Relaxed crystal structures

Sb (R-3m), relaxed in r2SCAN+D4:
{"group": "R-3m", "cell": {"a": 4.327, "c": 11.4}, "sites": [["Sb", "6c", 0, 0, 0.2328]]}

Sb2Te3 (R-3m), relaxed in vdW-DF-cx:
{"group": "R-3m", "cell": {"a": 4.284, "c": 30.08}, "sites": [["Sb", "6c", 0, 0, 0.3988], ["Te", "3a", 0, 0, 0], ["Te", "6c", 0, 0, 0.2107]]}
